Relaxed structures: Fd-3m LaRh2(111) on P4/mmm NbIr(110)

3 cells of LaRh2(111) on 5 of NbIr(110), with [10-1] along [1-11]; the film is strained by +4.5% and −1.5% in the plane and −1.0% along its normal. The learned potential PET-MAD placed the film on the substrate, for up to three pairs of terminations. DFT then relaxed up to 6 Å on each side of the interface, with the rest of the substrate held and the rest of the film rigid, and the same atoms of each slab alone.

The interface (30 Ir, 18 La, 30 Nb and 36 Rh atoms), relaxed in r2SCAN+rVV10:
114
Lattice="3.857 4.0346 0 -11.5709 8.0692 0 0 0 38.4" pbc="T T F"
Nb 0.003 2.021 7.008
Nb -7.711 6.056 7.008
Nb -3.854 6.056 7.008
Nb 0.003 6.056 7.008
Nb -7.711 10.091 7.008
Ir -5.785 4.037 7.11
Ir -1.928 4.037 7.11
Ir 1.929 4.037 7.11
Ir -9.642 8.071 7.11
Ir -5.785 8.071 7.11
Ir -1.931 2.019 9.037
Ir 1.926 2.019 9.037
Ir -5.788 6.054 9.037
Ir -1.931 6.054 9.037
Ir -5.788 10.088 9.037
Nb 0.002 0.004 9.056
Nb -3.855 4.038 9.056
Nb 0.002 4.038 9.056
Nb -7.712 8.073 9.056
Nb -3.855 8.073 9.056
Nb -0.003 2.021 11.075
Ir -5.788 4.036 11.084
Ir -1.931 4.036 11.084
Ir 1.926 4.036 11.084
Nb -7.717 6.056 11.075
Nb -3.86 6.056 11.075
Nb -0.003 6.056 11.075
Ir -9.645 8.071 11.084
Ir -5.788 8.071 11.084
Nb -7.717 10.09 11.075
Nb 0.017 4.006 13.033
Ir -1.91 2.025 13.109
Nb -3.791 4.181 13.094
Ir -5.795 6.035 13.095
Ir -1.826 6.121 13.143
Nb -3.836 8.035 13.149
Nb -7.769 8.101 13.117
Ir -5.767 10.076 13.088
Nb -7.772 12.01 13.069
Ir 1.843 1.97 13.157
Ir -5.923 8.027 14.958
Ir -1.65 4.085 15.136
Nb 0.146 6.272 15.079
Ir -9.671 7.968 15.143
Nb -7.784 10.132 15.14
Nb -0.164 1.701 15.198
Ir 1.601 3.998 15.196
Ir -5.686 4.184 15.228
Nb -7.708 5.943 15.172
Nb -3.692 6.2 15.217
Ir 1.756 1.947 17.041
Ir -1.569 6.181 17.093
Ir -5.522 6.51 17.085
Ir -5.734 9.586 17.051
Ir -1.952 2.089 17.16
Nb -3.551 4.383 17.192
Nb -8.026 8.046 17.222
Nb -0.107 3.941 17.41
Nb -7.569 11.53 17.374
Nb -3.053 8.421 17.632
Rh 1.89 4.204 19.014
Rh -3.567 5.918 19.098
Rh -8.58 6.741 19.188
La 1.052 1.308 19.734
La -0.304 6.614 19.725
La -5.75 7.92 19.761
Rh -1.671 1.818 21.204
Rh 0.241 3.851 21.22
Rh -2.296 4.585 21.25
Rh 2.828 3.174 21.335
Rh -4.896 5.232 21.275
Rh -2.895 7.259 21.294
Rh -7.456 5.827 21.358
Rh -8.153 8.508 21.359
Rh -6.219 10.57 21.352
La -0.349 6.486 22.933
La 0.854 1.109 22.95
La -5.5 7.838 22.971
Rh -1.236 3.333 23.408
Rh -6.351 4.659 23.469
Rh -7.685 10.037 23.48
La 1.739 4.187 23.948
La -3.354 5.518 23.945
La -8.53 6.894 23.99
Rh -0.174 2.159 25.624
Rh -2.743 2.829 25.629
Rh -0.807 4.843 25.632
Rh -5.949 6.188 25.632
Rh -1.46 7.539 25.624
Rh -4.029 8.209 25.629
Rh -6.602 8.884 25.624
Rh -9.172 9.554 25.629
Rh -7.235 11.567 25.632
La 1.753 4.151 27.27
La -3.39 5.496 27.27
La -8.533 6.841 27.27
Rh 0.893 0.967 27.863
Rh -0.393 6.347 27.863
Rh -5.536 7.692 27.863
La -1.252 3.178 28.199
La -6.395 4.523 28.199
La -7.681 9.902 28.199
Rh 0.691 5.169 29.95
Rh -4.452 6.514 29.95
Rh -9.595 7.859 29.95
Rh -0.629 0.488 29.962
Rh 1.345 2.527 29.966
Rh -3.797 3.872 29.966
Rh -1.915 5.868 29.962
Rh -7.057 7.213 29.962
Rh -5.083 9.252 29.966
La -1.245 3.238 31.373
La -6.388 4.583 31.373
La -7.673 9.962 31.373

The slab of P4/mmm NbIr(110) alone (30 Ir and 30 Nb atoms), relaxed in r2SCAN+rVV10:
60
Lattice="3.857 4.0346 0 -11.5709 8.0692 0 0 0 24" pbc="T T F"
Nb 0.003 2.021 6.86
Nb -7.711 6.056 6.86
Nb -3.854 6.056 6.86
Nb 0.003 6.056 6.86
Nb -7.711 10.091 6.86
Ir -5.785 4.037 6.962
Ir -1.928 4.037 6.962
Ir 1.929 4.037 6.962
Ir -9.642 8.071 6.962
Ir -5.785 8.071 6.962
Nb 0.002 0.004 8.908
Ir -1.931 2.019 8.889
Ir 1.926 2.019 8.889
Nb -3.855 4.038 8.908
Nb 0.002 4.038 8.908
Ir -5.788 6.054 8.889
Ir -1.931 6.054 8.889
Nb -7.712 8.073 8.908
Nb -3.855 8.073 8.908
Ir -5.788 10.088 8.889
Nb -0.003 2.021 10.927
Ir -5.788 4.036 10.936
Ir -1.931 4.036 10.936
Ir 1.926 4.036 10.936
Nb -7.717 6.056 10.927
Nb -3.86 6.056 10.927
Nb -0.003 6.056 10.927
Ir -9.645 8.071 10.936
Ir -5.788 8.071 10.936
Nb -7.717 10.09 10.927
Nb 0.014 3.958 12.915
Nb -3.83 4.142 12.919
Ir -5.818 6.058 12.947
Nb -7.699 8.159 12.934
Ir -1.955 2.014 12.957
Ir 1.877 2.001 12.996
Ir -1.881 6.063 12.951
Nb -3.838 7.992 12.951
Ir -5.763 10.1 12.963
Nb -7.726 12.052 12.981
Nb -7.712 6.067 14.883
Nb 0.01 6.223 14.901
Ir -5.799 4.049 14.979
Ir 1.704 4.017 15.01
Ir -1.755 4.052 14.971
Nb -3.862 6.026 14.996
Ir -9.611 8.073 14.998
Ir -5.782 8.071 14.958
Nb -7.736 10.162 15.024
Nb -0.18 1.779 15.071
Ir 1.788 2.031 16.89
Ir -2.299 2.126 16.913
Ir -6.001 6.057 16.892
Ir -1.805 6.053 16.9
Ir -5.632 10.038 16.894
Nb -7.544 8.241 17.039
Nb -0.081 3.924 17.112
Nb -3.718 4.325 17.098
Nb -3.696 7.933 17.062
Nb -11.12 7.926 17.172

The strained slab of Fd-3m LaRh2(111) alone (18 La and 36 Rh atoms), relaxed in r2SCAN+rVV10:
54
Lattice="3.857 4.0346 0 -11.5709 8.0692 0 0 0 25.6" pbc="T T F"
Rh 1.626 4.429 6.704
Rh -3.519 5.775 6.704
Rh -8.661 7.117 6.704
La -0.049 6.242 6.948
La -5.2 7.583 6.948
La -10.336 8.932 6.948
Rh -2.209 4.412 8.696
Rh -7.352 5.755 8.695
Rh -8.637 11.134 8.694
Rh -1.529 1.742 8.819
Rh 0.347 3.735 8.847
Rh -4.796 5.077 8.846
Rh -2.817 7.121 8.819
Rh -7.96 8.465 8.819
Rh -6.082 10.457 8.846
La 0.959 1.078 10.382
La -0.325 6.458 10.383
La -5.468 7.802 10.382
Rh -1.217 3.307 10.935
Rh -6.361 4.651 10.935
Rh -7.647 10.03 10.935
La 1.809 4.162 11.453
La -3.334 5.508 11.452
La -8.477 6.852 11.453
Rh -0.141 2.141 13.113
Rh -2.711 2.811 13.117
Rh -0.774 4.824 13.12
Rh -5.916 6.169 13.12
Rh -1.427 7.52 13.113
Rh -3.996 8.19 13.117
Rh -6.569 8.865 13.113
Rh -9.139 9.535 13.117
Rh -7.202 11.549 13.12
La 1.785 4.133 14.759
La -3.357 5.478 14.759
La -8.5 6.822 14.759
Rh -0.36 6.328 15.352
Rh -5.503 7.673 15.352
Rh -10.646 9.018 15.352
La -1.22 3.159 15.688
La -6.362 4.504 15.688
La -7.648 9.884 15.688
Rh 0.724 5.151 17.438
Rh -4.419 6.495 17.438
Rh -9.562 7.84 17.438
Rh -0.596 0.47 17.45
Rh 1.378 2.509 17.455
Rh -3.765 3.854 17.455
Rh -1.882 5.849 17.45
Rh -7.025 7.194 17.45
Rh -5.05 9.233 17.455
La -1.212 3.219 18.862
La -6.355 4.564 18.862
La -7.64 9.944 18.862

The interface (30 Ir, 18 La, 30 Nb and 36 Rh atoms), relaxed in r2SCAN+rVV10:
114
Lattice="3.857 4.0346 0 -11.5709 8.0692 0 0 0 38.4" pbc="T T F"
Nb 0.003 2.021 7.127
Nb -7.711 6.056 7.127
Nb -3.854 6.056 7.127
Nb 0.003 6.056 7.127
Nb -7.711 10.091 7.127
Ir -5.785 4.037 7.229
Ir -1.928 4.037 7.229
Ir 1.929 4.037 7.229
Ir -9.642 8.071 7.229
Ir -5.785 8.071 7.229
Nb 0.002 0.004 9.175
Ir -1.931 2.019 9.156
Ir 1.926 2.019 9.156
Nb -3.855 4.038 9.175
Nb 0.002 4.038 9.175
Ir -5.788 6.054 9.156
Ir -1.931 6.054 9.156
Nb -7.712 8.073 9.175
Nb -3.855 8.073 9.175
Ir -5.788 10.088 9.156
Nb -0.003 2.021 11.193
Ir -5.788 4.036 11.203
Ir -1.931 4.036 11.203
Ir 1.926 4.036 11.203
Nb -7.717 6.056 11.193
Nb -3.86 6.056 11.193
Nb -0.003 6.056 11.193
Ir -9.645 8.071 11.203
Ir -5.788 8.071 11.203
Nb -7.717 10.09 11.193
Nb -3.824 3.879 13.207
Nb -0.03 4.124 13.233
Ir -5.757 6.061 13.222
Ir -1.964 6.069 13.237
Nb -7.722 8.015 13.24
Nb -3.837 8.169 13.194
Ir -9.663 10.056 13.175
Nb -7.657 12.015 13.16
Ir -1.859 2.047 13.251
Ir -5.816 10.072 13.265
Ir 2.038 4.035 15.004
Nb -3.891 5.967 15.105
Nb 0.18 2.046 15.269
Ir -5.756 4.017 15.272
Ir -1.908 4.069 15.277
Nb -7.652 6.227 15.325
Ir -9.857 7.98 15.334
Ir -5.646 8.143 15.277
Nb -7.885 9.719 15.292
Nb -0.131 5.987 15.506
Ir -1.783 1.991 17.025
Ir 0.408 3.846 17.114
Nb 3.337 3.561 17.189
Ir -5.488 6.093 17.213
Ir -2.511 6.11 17.217
Nb -3.862 8.565 17.349
Ir -5.955 10.168 17.254
Nb -7.208 7.801 17.915
Nb -4.611 3.733 18.094
Nb -1.65 4.186 18.571
La -10.189 9.47 18.555
Rh -4.674 9.856 19.508
Rh -7.362 10.44 19.473
La 1.335 5.169 19.576
La -4.095 6.777 19.714
Rh -5.993 4.776 20.138
Rh -1.377 6.13 20.415
Rh -6.733 7.673 20.428
Rh -3.368 3.996 20.536
Rh -0.707 3.325 20.838
Rh -0.03 0.601 20.884
Rh 1.977 2.628 20.959
La -9.076 7.925 21.788
La 1.147 5.379 22.6
Rh -4.941 3.612 22.735
La -3.994 6.693 22.712
Rh -6.029 8.882 22.716
Rh 0.336 2.149 22.971
La -7.061 5.809 23.299
La -1.842 4.414 23.382
La -8.144 10.989 23.426
Rh -1.203 1.717 25.028
Rh 0.733 3.731 25.031
Rh -4.409 5.075 25.031
Rh 0.081 6.427 25.023
Rh -2.489 7.097 25.028
Rh -5.062 7.771 25.023
Rh -7.631 8.441 25.028
Rh -10.205 9.116 25.023
Rh -5.695 10.455 25.031
La -1.862 4.393 26.699
La -7.004 5.738 26.699
La -8.29 11.117 26.699
Rh 1.149 5.244 27.2
Rh -3.994 6.589 27.2
Rh -9.137 7.934 27.2
La 0.257 2.1 27.8
La -4.886 3.445 27.8
La -6.171 8.824 27.8
Rh -2.381 2.748 29.373
Rh 2.178 4.102 29.381
Rh -0.356 4.883 29.368
Rh -2.965 5.447 29.381
Rh -5.498 6.228 29.368
Rh -8.107 6.792 29.381
Rh -10.641 7.572 29.368
Rh -3.667 8.128 29.373
Rh -8.81 9.473 29.373
La 0.108 2.273 31.188
La -5.035 3.618 31.188
La -6.32 8.998 31.188
Rh -1.741 4.171 31.403
Rh -6.883 5.516 31.403
Rh -8.169 10.896 31.403

The strained slab of Fd-3m LaRh2(111) alone (18 La and 36 Rh atoms), relaxed in r2SCAN+rVV10:
54
Lattice="3.857 4.0346 0 -11.5709 8.0692 0 0 0 25.6" pbc="T T F"
La 0.853 6.111 6.723
La -4.269 7.436 6.728
La -9.431 8.816 6.719
Rh -0.083 0.824 8.114
Rh -1.421 6.185 8.128
Rh -6.56 7.527 8.12
Rh 1.798 2.992 8.177
Rh -3.363 4.284 8.168
Rh -4.652 9.667 8.175
Rh -0.813 3.512 8.262
Rh -5.964 4.848 8.261
Rh -7.242 10.234 8.265
La 1.205 5.439 9.887
La -3.957 6.766 9.891
La -9.091 8.113 9.886
Rh 0.347 2.272 10.318
Rh -4.806 3.607 10.319
Rh -6.094 8.984 10.319
La -1.797 4.473 10.892
La -6.952 5.808 10.891
La -8.234 11.189 10.892
Rh -1.17 1.756 12.5
Rh 0.767 3.769 12.503
Rh -4.376 5.114 12.503
Rh 0.114 6.465 12.495
Rh -2.455 7.135 12.5
Rh -5.029 7.81 12.495
Rh -7.598 8.48 12.5
Rh -10.171 9.155 12.495
Rh -5.661 10.493 12.503
La -1.828 4.431 14.17
La -6.971 5.776 14.17
La -8.257 11.156 14.17
Rh 1.182 5.282 14.671
Rh -3.961 6.627 14.671
Rh -9.103 7.972 14.671
La 0.291 2.138 15.272
La -4.852 3.483 15.272
La -6.138 8.863 15.272
Rh -2.348 2.787 16.845
Rh -0.322 4.921 16.84
Rh -5.465 6.266 16.84
Rh -10.607 7.611 16.84
Rh -3.633 8.166 16.845
Rh -8.776 9.511 16.845
Rh 2.211 4.141 16.852
Rh -2.931 5.486 16.852
Rh -8.074 6.83 16.852
La 0.141 2.312 18.66
La -5.001 3.656 18.66
La -6.287 9.036 18.66
Rh -1.707 4.21 18.875
Rh -6.85 5.555 18.875
Rh -8.136 10.934 18.875
